Relaxed structures: Pm-3m SmRh(100) on Fm-3m KI(100)

2 cells of SmRh(100) on 1 of KI(100), with [01-1] along [011]; the film is strained by +1.1% and +1.1% in the plane and −0.9% along its normal. The learned potential PET-MAD placed the film on the substrate, for up to three pairs of terminations. DFT then relaxed up to 6 Å on each side of the interface, with the rest of the substrate held and the rest of the film rigid, and the same atoms of each slab alone.

The interface (6 I, 6 K, 8 Rh and 8 Sm atoms), relaxed in r2SCAN+rVV10:
28
Lattice="4.9589 0 0 0 4.9589 0 0 0 44.8" pbc="T T F"
I 0.001 0.001 6.777
K 2.482 2.482 6.812
K 0.012 0.009 10.284
I 2.476 2.48 10.3
I 0 0 13.797
K 2.479 2.479 13.797
K 0 0 17.304
I 2.479 2.479 17.304
K 2.493 2.478 20.832
I 0.014 4.958 20.782
K 0.035 0.015 24.235
I 2.51 2.49 24.439
Rh 3.602 1.369 26.837
Rh 1.388 3.583 26.837
Sm 1.217 1.198 28.072
Sm 3.773 3.753 28.07
Rh 3.731 1.239 29.865
Rh 1.255 3.714 29.866
Sm 1.252 1.238 31.445
Sm 3.731 3.717 31.445
Rh 3.731 1.238 33.164
Rh 1.252 3.717 33.164
Sm 1.254 1.239 34.778
Sm 3.733 3.718 34.778
Rh 3.728 1.233 36.543
Rh 1.249 3.712 36.543
Sm 1.25 1.231 38.039
Sm 3.73 3.711 38.039

The slab of Fm-3m KI(100) alone (6 I and 6 K atoms), relaxed in r2SCAN+rVV10:
12
Lattice="4.9589 0 0 0 4.9589 0 0 0 30.72" pbc="T T F"
I 0.001 0.001 6.586
K 2.482 2.482 6.621
K 0.012 0.009 10.092
I 2.476 2.48 10.109
I 0 0 13.606
K 2.479 2.479 13.606
K 0 0 17.113
I 2.479 2.479 17.113
K 2.465 2.468 20.626
I 4.95 4.955 20.602
I 2.474 2.478 24.134
K 0 4.953 24.079

The strained slab of Pm-3m SmRh(100) alone (8 Rh and 8 Sm atoms), relaxed in r2SCAN+rVV10:
16
Lattice="4.9589 0 0 0 4.9589 0 0 0 25.6" pbc="T T F"
Rh 3.731 1.24 7.261
Rh 1.251 3.719 7.261
Sm 1.251 1.24 8.377
Sm 3.731 3.719 8.377
Rh 3.731 1.241 10.21
Rh 1.252 3.72 10.21
Sm 1.252 1.241 11.75
Sm 3.731 3.721 11.75
Rh 3.731 1.241 13.469
Rh 1.252 3.721 13.469
Sm 1.254 1.242 15.084
Sm 3.733 3.722 15.084
Rh 3.728 1.236 16.849
Rh 1.249 3.716 16.849
Sm 1.251 1.235 18.345
Sm 3.73 3.714 18.345

The interface (6 I, 6 K, 8 Rh and 8 Sm atoms), relaxed in r2SCAN+rVV10:
28
Lattice="4.9589 0 0 0 4.9589 0 0 0 46.08" pbc="T T F"
I 0.001 0.001 6.845
K 2.482 2.482 6.879
K 0.012 0.009 10.351
I 2.476 2.48 10.367
I 0 0 13.865
K 2.479 2.479 13.865
K 0 0 17.371
I 2.479 2.479 17.371
K 2.501 2.462 20.907
I 0.021 4.942 20.876
K 0.04 4.93 24.32
I 2.518 2.451 24.469
Sm 2.498 2.46 28.005
Sm 0.018 4.938 28.184
Rh 0.018 2.466 29.618
Rh 2.498 4.952 29.618
Sm 2.497 2.478 31.42
Sm 0.018 4.957 31.468
Rh 0.018 2.476 33.111
Rh 2.497 4.955 33.111
Sm 2.497 2.476 34.83
Sm 0.018 4.955 34.83
Rh 0.017 2.474 36.409
Rh 2.497 4.954 36.409
Sm 2.495 2.468 38.171
Sm 0.016 4.947 38.171
Rh 0.014 2.466 39.332
Rh 2.494 4.945 39.332

The strained slab of Pm-3m SmRh(100) alone (8 Rh and 8 Sm atoms), relaxed in r2SCAN+rVV10:
16
Lattice="4.9589 0 0 0 4.9589 0 0 0 25.6" pbc="T T F"
Sm 0.018 0.01 7.11
Sm 2.497 2.49 7.11
Rh 2.496 0.011 8.624
Rh 0.017 2.49 8.624
Sm 0.016 0.011 10.456
Sm 2.495 2.491 10.456
Rh 2.496 0.011 12.12
Rh 0.016 2.491 12.12
Sm 0.016 0.011 13.839
Sm 2.496 2.491 13.839
Rh 2.495 0.01 15.418
Rh 0.016 2.489 15.418
Sm 0.014 0.004 17.181
Sm 2.494 2.483 17.181
Rh 2.492 0.002 18.341
Rh 0.013 2.481 18.341
